Relaxed structures from a DFT study of these cases:
- an O vacancy with added NH near the interface of amorphous Al2O3 on amorphous InGaZnO4
- an O vacancy near the interface of amorphous Al2O3 on amorphous InGaZnO4

They can include metastable forms and reference structures, such as a clean host or a free molecule. Learned potentials proposed many of the starting structures, and made any amorphous part.

A periodic cell (Al52Ga20HIn20NO157Zn20), relaxed in HSE06:
271
Lattice="11 0 0 0 11 0 0 0 25.6374" pbc="T T T"
O 7.603 9.482 0.154
O 0.265 9.9 0.226
Ga 8.308 3.737 0.292
In 2.579 3.927 0.485
Zn 6.912 0.221 0.64
Zn 3.551 0.527 0.663
N 5.759 7.24 0.738
In 3.582 7.5 1.044
In 9.402 9.062 1.032
Ga 5.679 5.292 1.078
O 8.982 5.313 1.066
In 10.955 6.122 1.139
O 1.399 7.695 1.101
O 5.852 3.228 1.179
O 3.817 5.363 1.298
O 3.06 2.188 1.635
O 9.072 2.673 1.615
Zn 10.981 2.873 1.615
H 6.063 7.591 1.639
O 3.336 9.803 1.595
O 0.379 0.946 1.719
Zn 1.46 9.621 1.82
O 0.906 4.46 2.182
O 5.818 0.278 2.312
O 9.644 7.518 2.51
O 8.801 10.538 2.481
Ga 5.817 2.096 2.566
O 6.38 5.553 2.9
Zn 8.43 5.767 2.918
Ga 10.365 0.273 3.078
O 4.297 7.684 3.106
Ga 2.848 2.002 3.433
Zn 8.851 2.846 3.525
O 0.404 9.704 3.485
In 4.262 9.858 3.477
O 1.058 6.7 3.699
O 7.164 2.036 3.825
O 4.604 2.648 3.88
Ga 10.734 7.956 3.945
Zn 4.992 4.656 3.99
Ga 1.351 4.856 3.961
O 2.903 0.333 4.14
In 7.382 10.893 4.134
O 9.286 4.544 4.266
Zn 2.869 7.104 4.269
O 1.643 2.99 4.361
In 5.993 7.308 4.377
O 6.031 9.369 4.395
O 10.113 1.438 4.48
O 3.208 5.167 4.571
Zn 1.597 10.162 5.032
O 7.879 6.902 5.066
O 2.957 8.813 5.143
Ga 5.695 2.387 5.511
O 8.743 10.062 5.516
O 6.16 4.19 5.55
Zn 0.129 2.943 5.672
O 10.623 8.097 5.739
O 6.553 0.852 5.94
O 0.853 4.897 5.881
In 8.241 4.999 5.968
O 5.023 6.823 6.178
In 2.784 4.025 6.374
In 9.763 0.535 6.493
O 4.127 2.309 6.588
In 8.663 8.227 6.602
Zn 0.277 6.529 6.719
O 0.813 10.728 6.728
O 9.723 2.596 7.032
In 3.829 8.286 6.962
Zn 2.736 0.926 7.113
O 1.485 2.525 7.189
O 4.14 10.38 7.311
Zn 5.627 5.374 7.41
O 9.402 6.296 7.386
O 1.717 7.689 7.627
In 6.362 10.811 7.68
O 7.432 4.432 7.802
O 7.055 8.812 7.824
Ga 0.807 9.306 7.927
O 3.973 4.48 8.012
O 8.431 0.419 8.158
In 8.084 2.553 8.516
Ga 4.403 2.708 8.563
O 10.118 9.049 8.649
O 6.076 1.887 8.655
In 0.242 3.014 8.814
Zn 8.567 5.504 9.025
O 3.326 1.161 9.12
O 4.186 8.325 9.053
Ga 3.879 10.219 9.206
O 5.903 6.104 9.293
O 1.962 9.764 9.357
O 10.958 1.088 9.548
O 9.442 3.783 9.64
Zn 2.238 7.599 9.601
In 6.286 8.131 9.65
O 5.694 10.383 9.796
O 1.658 3.893 10.023
In 9.357 10.926 9.996
Zn 1.658 0.51 10.145
O 8.319 7.051 10.231
Ga 9.975 7.904 10.155
O 4.509 3.429 10.38
Ga 4.687 5.287 10.382
O 0.474 6.925 10.409
Zn 6.13 1.242 10.557
O 8.083 1.503 10.596
O 3.205 6.422 10.778
Ga 2.859 3.02 11.194
O 9.737 9.372 11.314
In 1.187 5.323 11.612
O 2.173 1.413 11.719
In 9.19 2.844 11.742
O 3.381 9.361 11.858
O 5.433 5.93 12.04
Zn 7.535 6.268 11.976
Ga 4.219 7.515 11.99
O 5.89 8.48 11.959
O 5.252 1.214 12.244
O 10.937 3.697 12.269
O 8.107 4.515 12.401
Zn 4.995 10.327 12.414
O 2.837 4.257 12.521
O 10.129 1.086 12.794
Ga 0.949 1.268 13.071
Ga 9.791 8.935 13.115
O 8.297 7.752 13.218
Ga 2.287 9.114 13.345
Zn 4.349 4.892 13.446
O 0.543 8.28 13.433
O 3.263 7.358 13.525
Ga 5.939 2.034 13.697
O 0.601 5.615 13.655
O 7.789 2.182 13.784
Ga 6.687 8.434 13.767
O 1.54 10.752 13.928
O 5.873 3.835 14.031
Al 0.061 4 14.055
Al 7.755 4.055 14.066
O 6.249 10.183 14.077
O 1.016 2.541 14.342
O 9.489 9.935 14.605
Al 0.655 6.984 14.66
In 9.309 1.065 14.792
O 9.446 3.819 14.847
O 7.475 5.576 15.045
O 3.119 9.233 15.119
O 5.749 7.604 15.225
Al 3.65 7.508 15.335
O 5.321 1.448 15.379
O 4.133 5.7 15.355
O 10.207 7.237 15.614
Al 1.956 10.44 15.667
Al 6.19 10.93 15.675
O 3.083 3.409 15.844
Al 5.836 5.685 15.827
O 1.981 6.777 15.758
Al 1.414 2.532 16.089
O 0.677 4.272 16.114
Al 2.459 5.053 16.096
Al 8.644 6.491 16.058
Al 9.837 8.972 16.064
O 7.828 0.32 16.221
O 2.248 1.006 16.316
Al 4.606 2.763 16.415
O 8.195 8.245 16.37
O 0.473 9.664 16.377
O 10.536 1.878 16.457
Al 9.835 3.58 16.664
O 5.756 4.101 16.781
O 5.54 9.751 16.797
Al 6.516 8.214 16.93
O 8.086 2.814 17.243
O 8.939 5.147 17.201
O 3.968 7.667 17.294
O 6.663 6.386 17.364
Al 7.293 4.327 17.62
O 2.732 10.167 17.693
Al 7.906 1.159 17.772
Al 4.194 9.315 17.84
O 4.3 1.936 17.928
O 2.53 5.216 17.864
Al 2.639 1.06 18.144
O 1.544 2.583 18.065
Al 0.989 9.584 18.086
Al 2.737 6.881 18.331
O 10.328 3.517 18.498
O 6.492 0.545 18.644
Al 10.895 1.796 18.64
Al 1.156 4.311 18.63
O 1.381 7.952 18.57
O 10.195 9.095 18.559
O 9.333 0.818 18.745
O 6.732 8.492 18.711
O 0.874 0.207 18.831
O 0.124 5.752 18.896
Al 7.21 6.784 19.144
Al 9.464 5.052 19.207
O 7.469 4.748 19.331
O 8.947 6.836 19.326
Al 10.698 7.441 19.276
Al 5.122 1.517 19.465
O 4.551 9.359 19.624
Al 9.491 10.31 19.644
Al 6.385 9.972 19.782
O 3.342 0.894 19.881
O 3.475 6.741 19.935
O 1.891 4.25 20.339
O 0.459 1.92 20.442
O 5.978 2.818 20.449
O 5.96 6.396 20.354
O 8 10.18 20.488
Al 0.979 0.203 20.714
Al 4.854 7.777 20.718
Al 6.163 4.634 20.785
O 5.575 0.365 20.872
O 9.774 4.708 20.935
O 2.073 9.761 20.852
Al 3.758 10.483 20.934
O 0.108 7.478 21.001
Al 2.959 5.484 21.053
O 10.448 10.379 21.075
O 6.207 8.798 21.433
Al 1.31 3.005 21.465
O 4.387 4.602 21.669
Al 6.608 1.676 21.797
Al 0.068 5.775 21.794
Al 1.664 8.171 21.766
O 3.626 8.225 21.994
O 1.829 6.285 22.142
Al 7.599 9.63 22.114
O 8.266 2.358 22.232
O 7.19 4.859 22.298
Al 8.88 4.203 22.385
O 1 0.472 22.526
O 2.695 2.457 22.495
O 0.448 3.977 22.625
O 3.864 10.945 22.738
Al 4.148 3.36 22.912
Al 10.608 10.245 22.86
O 7.018 0.13 22.981
O 9.064 9.082 22.965
O 5.604 2.373 23.115
O 9.805 5.932 23.075
Al 2.465 0.854 23.299
O 0.756 8.855 23.262
Al 4.154 7.96 23.629
Al 6.597 5.752 23.715
O 5.077 6.516 23.734
Al 9.311 7.466 23.727
Al 5.363 10.892 23.696
Al 8.693 1.712 23.846
O 7.615 7.16 24.133
O 9.994 0.528 24.165
O 9.319 3.535 24.187
O 5.386 9.18 24.181
Al 0.103 3.918 24.315
O 4.069 3.476 24.674
O 2.828 8.087 24.745
O 2.141 0.525 24.955
Al 5.73 2.664 25.017
Al 1.044 8.397 24.997
O 6.695 4.569 25.073
Al 6.579 8.238 25.09
O 5.196 0.826 25.21
O 7.509 1.952 25.166
O 1.003 5.113 25.214
O 10.275 7.655 25.209
O 0.574 2.557 25.327
Al 0.433 0.731 25.487

A periodic cell (Al52Ga20HIn20NO157Zn20, charge +3, net moment 1 μB), relaxed in HSE06:
271
Lattice="11 0 0 0 11 0 0 0 25.6374" pbc="T T T"
Ga 8.341 3.649 0.24
O 0.191 9.91 0.206
O 7.548 9.419 0.347
In 2.502 3.861 0.434
Zn 6.842 0.217 0.604
Zn 3.607 0.485 0.673
Ga 5.562 5.054 0.996
O 8.874 5.291 0.974
O 5.8 3.146 1.142
In 10.839 6.045 1.057
In 3.225 7.446 1.147
O 1.19 7.695 1.073
O 3.727 5.396 1.196
In 9.415 9.03 1.162
O 3.067 2.178 1.599
O 9.107 2.629 1.573
Zn 0.011 2.816 1.646
O 3.314 9.67 1.587
O 0.441 0.887 1.715
Zn 1.447 9.866 1.771
O 5.558 0.293 2.097
O 0.882 4.453 2.152
O 9.713 7.417 2.546
Ga 5.797 2.034 2.565
O 6.288 5.631 2.624
O 8.884 10.479 2.634
Zn 8.302 5.811 2.83
H 5.285 7.016 2.766
O 4.511 7.628 2.866
Ga 10.452 0.277 3.144
Ga 2.935 1.977 3.409
In 4.427 9.894 3.377
Zn 8.839 2.872 3.478
O 0.492 9.684 3.484
O 1.398 6.727 3.61
O 7.182 1.935 3.758
O 4.666 2.655 3.888
Ga 1.481 4.855 3.887
Ga 10.966 7.859 3.862
Zn 5.212 4.764 4.024
O 2.978 0.28 4.052
O 9.126 4.615 4.168
O 1.724 2.961 4.311
In 7.754 0.011 4.439
O 10.076 1.513 4.423
Zn 3.214 7.016 4.367
O 6.206 9.608 4.367
O 3.35 5.097 4.516
Zn 1.753 10.047 4.988
O 3.246 8.781 5.072
O 7.997 7.002 5.277
Ga 5.747 2.374 5.515
Zn 0.147 2.794 5.6
O 6.247 4.176 5.555
In 6.323 8.041 5.597
O 0.891 4.816 5.748
O 10.884 7.987 5.662
O 9.022 10.141 5.854
In 8.319 5.024 5.99
O 6.772 0.981 6.096
In 2.817 3.891 6.257
O 4.907 6.773 6.274
O 4.168 2.204 6.551
Zn 0.436 6.403 6.691
In 9.073 8.213 6.748
O 1.046 10.625 6.736
In 9.998 0.465 7.111
Zn 2.788 0.831 7.092
O 1.494 2.455 7.139
O 9.754 2.561 7.107
In 3.711 8.243 7.097
O 9.598 6.197 7.416
O 4.224 10.301 7.361
Zn 5.634 5.267 7.461
O 6.991 8.733 7.572
O 1.783 7.584 7.681
O 7.482 4.473 7.82
In 6.43 10.86 7.783
O 3.944 4.403 7.928
Ga 0.919 9.221 7.941
O 8.41 0.369 8.505
Ga 4.368 2.679 8.547
O 10.195 8.917 8.504
In 8.063 2.578 8.555
O 6.05 1.904 8.681
In 0.267 3.058 8.761
Zn 8.653 5.525 9.037
O 3.346 1.105 9.102
O 10.926 0.974 9.235
O 4.204 8.299 9.155
O 5.869 6.082 9.296
Ga 3.93 10.19 9.279
O 1.988 9.711 9.394
In 6.307 8.113 9.605
O 9.492 3.821 9.65
Zn 2.216 7.607 9.736
O 5.771 10.343 9.815
Zn 1.627 0.525 10.015
O 1.627 3.915 10.024
Ga 9.971 7.966 10.143
O 8.288 7.131 10.159
O 4.47 3.422 10.365
Ga 4.68 5.276 10.421
In 9.381 0.25 10.492
O 0.442 6.956 10.458
Zn 6.059 1.331 10.587
O 7.958 1.784 10.674
O 3.18 6.38 10.836
Ga 2.825 3.032 11.188
O 9.733 9.389 11.315
O 2.099 1.416 11.607
In 9.156 3.087 11.73
In 1.186 5.346 11.66
O 3.412 9.353 11.831
Zn 7.477 6.391 11.992
Ga 4.236 7.503 12.017
O 5.914 8.443 12.014
O 5.413 5.911 12.061
O 5.226 1.199 12.273
O 10.959 3.704 12.322
O 10.104 1.039 12.394
Zn 5.015 10.306 12.448
O 8.107 4.678 12.468
O 2.802 4.204 12.567
Ga 0.876 1.258 12.945
Ga 9.798 8.952 13.132
O 8.304 7.796 13.255
Ga 2.278 9.113 13.299
O 0.53 8.291 13.434
Zn 4.334 4.848 13.462
O 3.227 7.374 13.522
Ga 5.974 2.017 13.699
O 0.58 5.632 13.684
O 7.84 2.206 13.762
Ga 6.69 8.456 13.825
O 1.5 10.761 13.825
O 5.885 3.816 14.018
Al 0.037 4.018 14.12
Al 7.727 4.111 14.094
O 6.254 10.207 14.104
O 0.748 2.381 14.353
O 9.505 10.021 14.597
Al 0.628 7.014 14.679
In 9.292 1.118 14.837
O 9.397 3.855 14.881
O 7.429 5.612 15.08
O 3.08 9.264 15.094
O 5.704 7.628 15.249
O 4.097 5.709 15.335
Al 3.609 7.532 15.328
O 5.325 1.47 15.379
O 10.182 7.289 15.632
Al 1.894 10.472 15.563
Al 6.172 10.951 15.701
O 3.032 3.394 15.772
Al 5.787 5.732 15.847
O 1.954 6.794 15.777
O 0.657 4.255 16.02
Al 1.363 2.513 16.065
Al 2.431 5.052 16.061
Al 8.624 6.53 16.058
Al 9.802 9.027 16.092
O 7.81 0.347 16.246
O 2.206 0.996 16.284
O 8.145 8.286 16.341
O 0.463 9.695 16.337
Al 4.57 2.786 16.38
O 10.477 1.89 16.52
Al 9.777 3.598 16.686
O 5.703 4.133 16.777
O 5.513 9.776 16.82
Al 6.479 8.235 16.938
O 8.92 5.186 17.217
O 8.043 2.862 17.259
O 3.934 7.683 17.289
O 6.626 6.407 17.387
Al 7.242 4.382 17.611
O 2.717 10.199 17.735
Al 7.873 1.205 17.784
O 2.493 5.207 17.835
Al 4.158 9.326 17.839
O 4.253 1.959 17.895
O 1.515 2.582 18.041
Al 0.981 9.602 18.037
Al 2.611 1.066 18.108
Al 2.691 6.88 18.301
O 10.323 3.547 18.494
O 10.149 9.11 18.471
Al 10.862 1.804 18.622
O 1.347 7.974 18.559
O 6.449 0.591 18.651
Al 1.157 4.303 18.656
O 6.694 8.51 18.721
O 0.821 0.196 18.83
O 9.29 0.857 18.765
O 0.137 5.76 18.95
Al 7.192 6.81 19.146
Al 9.45 5.078 19.178
Al 10.674 7.465 19.247
O 7.425 4.783 19.33
O 8.931 6.858 19.304
Al 5.066 1.561 19.431
O 4.529 9.383 19.64
Al 9.483 10.32 19.597
Al 6.358 10.01 19.749
O 3.31 0.93 19.869
O 3.449 6.752 19.912
O 1.942 4.217 20.338
O 0.446 1.911 20.434
O 5.895 2.878 20.426
O 5.95 6.437 20.388
O 7.982 10.179 20.436
Al 0.954 0.188 20.698
Al 4.826 7.802 20.698
Al 6.151 4.675 20.753
O 5.559 0.406 20.882
O 9.724 4.718 20.906
O 2.081 9.734 20.881
Al 3.729 10.527 20.892
O 0.034 7.513 20.99
Al 2.938 5.511 21.055
O 10.424 10.354 21.05
Al 1.304 2.99 21.451
O 6.163 8.84 21.47
Al 6.589 1.732 21.703
Al 10.998 5.787 21.744
Al 1.597 8.145 21.747
O 4.383 4.7 21.783
O 1.748 6.278 22.102
O 3.638 8.058 22.06
Al 7.603 9.65 22.055
O 8.227 2.369 22.169
O 7.168 4.854 22.283
Al 8.882 4.157 22.351
O 0.981 0.441 22.519
O 2.674 2.43 22.509
O 0.389 3.951 22.581
O 3.827 10.876 22.715
Al 10.58 10.236 22.833
Al 4.121 3.342 22.895
O 7.103 0.167 22.972
O 9.017 9.082 22.952
O 5.552 2.286 23.068
O 9.753 5.924 23.056
Al 2.442 0.814 23.301
O 0.703 8.824 23.259
Al 5.382 0.007 23.57
Al 6.695 5.669 23.738
Al 9.297 7.473 23.682
Al 4.069 8.182 23.701
Al 8.588 1.592 23.756
O 9.96 0.508 24.118
O 9.286 3.487 24.145
O 7.562 7.173 24.09
O 5.08 6.589 24.237
O 5.404 9.265 24.165
Al 0.065 3.869 24.27
O 4.083 3.507 24.656
O 2.765 8.121 24.81
O 2.138 0.479 24.966
Al 5.712 2.613 24.977
O 6.673 4.453 25.004
Al 0.92 8.411 25.004
Al 6.63 8.361 25.017
O 5.164 0.823 25.125
O 7.486 1.895 25.144
O 0.954 5.083 25.163
O 10.159 7.67 25.206
O 0.574 2.535 25.311
Al 0.405 0.718 25.441
N 5.523 6.86 25.541

A periodic cell (Al52Ga20HIn20NO157Zn20, charge +4), relaxed in HSE06:
271
Lattice="11 0 0 0 11 0 0 0 25.6374" pbc="T T T"
Ga 8.503 3.591 0.215
O 0.161 9.944 0.206
In 2.412 3.693 0.291
O 7.446 9.289 0.409
Zn 6.789 0.094 0.648
O 4.618 5.932 0.611
Zn 3.591 0.573 0.684
O 1.356 7.677 0.924
In 3.396 7.884 0.875
O 8.992 5.221 1.043
In 10.96 6.081 1.041
In 9.362 9.004 1.144
O 5.836 3.094 1.21
Ga 6.068 4.922 1.161
O 3.112 2.251 1.626
O 9.168 2.576 1.602
O 3.297 9.864 1.643
O 0.457 0.914 1.715
Zn 0.05 2.85 1.72
Zn 1.415 9.96 1.755
O 1.053 4.457 2.068
O 5.611 0.263 2.192
O 9.78 7.417 2.534
Ga 5.873 1.993 2.645
O 8.892 10.468 2.604
H 5.245 7.141 2.675
O 4.445 7.693 2.748
O 6.487 5.606 2.781
Zn 8.503 5.834 2.976
Ga 10.447 0.277 3.14
Ga 2.98 2.017 3.449
Zn 8.902 2.848 3.523
O 1.361 6.714 3.547
O 0.509 9.695 3.475
In 4.427 9.924 3.469
O 7.276 1.901 3.783
O 4.718 2.66 3.917
Ga 1.521 4.866 3.872
Ga 10.984 7.885 3.882
O 2.997 0.33 4.118
O 9.307 4.552 4.249
Zn 5.297 4.805 4.159
Zn 3.18 7.049 4.233
O 1.718 2.995 4.281
O 6.242 9.475 4.324
O 3.405 5.13 4.444
In 7.731 10.933 4.414
O 10.141 1.479 4.463
O 3.241 8.771 5.035
Zn 1.75 10.063 4.999
O 8.086 6.925 5.271
Ga 5.743 2.349 5.574
Zn 0.169 2.852 5.602
O 6.34 4.114 5.607
In 6.403 7.958 5.614
O 0.978 4.872 5.749
O 10.921 8.003 5.674
O 9.029 10.114 5.824
O 6.678 0.865 6.033
In 8.426 4.956 6.059
In 2.843 3.944 6.285
O 4.948 6.731 6.273
O 4.148 2.232 6.556
Zn 0.485 6.428 6.724
O 1.047 10.643 6.731
In 9.113 8.202 6.775
In 10.003 0.51 7.019
Zn 2.781 0.848 7.088
O 1.496 2.496 7.127
O 9.735 2.619 7.068
In 3.741 8.222 7.065
O 4.212 10.287 7.332
Zn 5.684 5.277 7.529
O 9.66 6.184 7.45
O 7.029 8.694 7.574
O 1.811 7.614 7.68
In 6.448 10.829 7.78
O 3.98 4.416 7.945
O 7.515 4.494 7.874
Ga 0.937 9.251 7.958
O 8.432 0.384 8.438
O 10.218 8.911 8.518
O 6.058 1.897 8.648
In 8.073 2.581 8.581
Ga 4.375 2.681 8.566
In 0.284 3.059 8.77
O 3.352 1.105 9.086
Zn 8.704 5.519 9.086
O 4.22 8.289 9.13
O 10.95 0.969 9.177
Ga 3.932 10.18 9.246
O 5.889 6.079 9.349
O 2.005 9.72 9.408
In 6.314 8.106 9.645
O 9.519 3.799 9.672
Zn 2.245 7.597 9.734
O 5.778 10.334 9.788
Zn 1.635 0.537 10.019
O 1.647 3.905 10.034
O 8.311 7.118 10.18
Ga 9.995 7.949 10.153
In 9.404 0.226 10.424
O 4.483 3.411 10.381
Ga 4.695 5.265 10.462
O 0.468 6.938 10.456
Zn 6.066 1.305 10.575
O 7.96 1.753 10.644
O 3.196 6.37 10.845
Ga 2.836 3.023 11.207
O 9.727 9.38 11.3
O 2.117 1.405 11.62
In 9.162 3.03 11.747
In 1.18 5.325 11.672
O 3.398 9.335 11.843
Zn 7.497 6.362 12.011
Ga 4.228 7.493 12.035
O 5.902 8.441 12
O 5.419 5.903 12.103
O 10.118 1.019 12.291
O 5.228 1.183 12.261
O 10.973 3.66 12.336
O 8.117 4.64 12.47
Zn 4.983 10.3 12.459
O 2.796 4.193 12.587
Ga 0.853 1.248 12.925
Ga 9.777 8.961 13.116
O 8.29 7.793 13.256
Ga 2.251 9.096 13.299
O 0.5 8.279 13.436
Zn 4.333 4.829 13.477
O 3.201 7.361 13.526
Ga 5.973 1.988 13.696
O 0.53 5.611 13.68
O 7.845 2.17 13.758
Ga 6.671 8.441 13.821
O 1.466 10.745 13.813
O 5.882 3.785 14.018
Al 0.004 3.991 14.131
Al 7.713 4.09 14.096
O 6.228 10.19 14.106
O 0.632 2.304 14.383
O 9.478 10.031 14.585
Al 0.593 6.994 14.672
In 9.28 1.122 14.892
O 9.365 3.826 14.904
O 7.407 5.596 15.082
O 3.037 9.246 15.109
O 4.072 5.689 15.338
Al 3.572 7.512 15.329
O 5.683 7.613 15.25
O 5.305 1.454 15.378
O 10.152 7.273 15.632
Al 1.84 10.455 15.552
Al 6.148 10.935 15.7
O 2.998 3.366 15.766
Al 5.763 5.718 15.848
O 1.92 6.768 15.766
O 0.629 4.229 16.007
Al 1.327 2.49 16.075
Al 2.401 5.029 16.053
Al 8.597 6.514 16.065
Al 9.767 9.013 16.061
O 7.777 0.333 16.274
O 2.164 0.97 16.288
O 8.119 8.275 16.343
O 0.415 9.685 16.349
Al 4.541 2.765 16.38
O 10.444 1.878 16.58
Al 9.743 3.591 16.709
O 5.671 4.117 16.78
O 5.491 9.765 16.826
Al 6.453 8.221 16.94
O 8.895 5.174 17.23
O 8.008 2.849 17.282
O 3.9 7.666 17.28
O 6.602 6.389 17.392
Al 7.207 4.371 17.621
Al 7.826 1.194 17.811
O 2.448 5.193 17.826
Al 4.117 9.314 17.809
O 2.673 10.184 17.763
O 4.216 1.933 17.897
O 1.487 2.567 18.044
Al 2.567 1.046 18.109
Al 0.936 9.586 18.052
Al 2.665 6.86 18.299
O 10.297 3.543 18.514
O 10.124 9.097 18.511
Al 10.818 1.791 18.61
O 1.313 7.947 18.565
O 6.408 0.581 18.704
Al 1.145 4.279 18.674
O 6.67 8.489 18.728
O 0.773 0.192 18.834
O 9.239 0.85 18.794
O 0.129 5.728 19.05
Al 7.165 6.791 19.15
Al 9.421 5.054 19.207
O 7.387 4.763 19.346
O 8.904 6.831 19.296
Al 10.636 7.449 19.255
Al 5.009 1.545 19.443
O 4.5 9.367 19.611
Al 9.43 10.306 19.608
Al 6.317 9.979 19.759
O 3.278 0.913 19.885
O 3.455 6.711 19.895
O 1.993 4.166 20.317
O 0.418 1.913 20.445
O 5.854 2.86 20.438
O 5.937 6.429 20.411
O 7.932 10.155 20.454
Al 0.885 0.194 20.701
Al 4.793 7.78 20.689
Al 6.117 4.669 20.769
Al 3.667 10.463 20.843
O 5.493 0.379 20.947
O 9.656 4.715 20.948
O 1.999 9.751 20.855
Al 2.931 5.486 21.048
O 10.956 7.522 20.998
O 10.351 10.385 21.07
Al 1.333 2.969 21.431
O 6.107 8.838 21.478
Al 6.589 1.717 21.654
Al 10.974 5.781 21.72
Al 1.532 8.136 21.706
O 4.365 4.655 21.789
O 1.726 6.293 22.038
O 3.555 8.168 21.961
Al 7.56 9.619 22.073
O 8.183 2.393 22.161
O 7.091 4.839 22.338
Al 8.798 4.17 22.376
O 0.949 0.407 22.54
O 2.698 2.362 22.504
O 0.473 3.978 22.546
Al 10.516 10.219 22.832
O 3.793 10.721 22.825
Al 4.127 3.298 22.894
O 7.175 0.204 22.964
O 8.963 9.059 22.984
O 5.509 2.144 23.081
O 9.797 5.901 23.111
O 0.6 8.796 23.217
Al 2.401 0.786 23.312
Al 3.927 8.872 23.471
Al 5.447 0.175 23.562
Al 8.524 1.526 23.706
Al 9.283 7.45 23.716
Al 6.573 5.714 23.762
O 9.93 0.511 24.121
O 9.307 3.497 24.106
O 5.004 6.622 24.06
O 7.564 7.127 24.149
O 5.491 9.387 24.137
Al 0.055 3.957 24.204
O 4.109 3.468 24.669
O 2.719 8.627 24.663
O 2.112 0.605 24.995
Al 6.53 8.262 25.001
Al 0.902 8.495 24.957
O 7.502 1.919 25.138
Al 5.746 2.61 25.051
O 6.759 4.498 25.073
O 1.044 5.103 25.107
O 5.19 0.839 25.198
O 10.166 7.678 25.239
O 0.53 2.602 25.3
Al 0.348 0.762 25.433
N 5.11 7.003 25.424
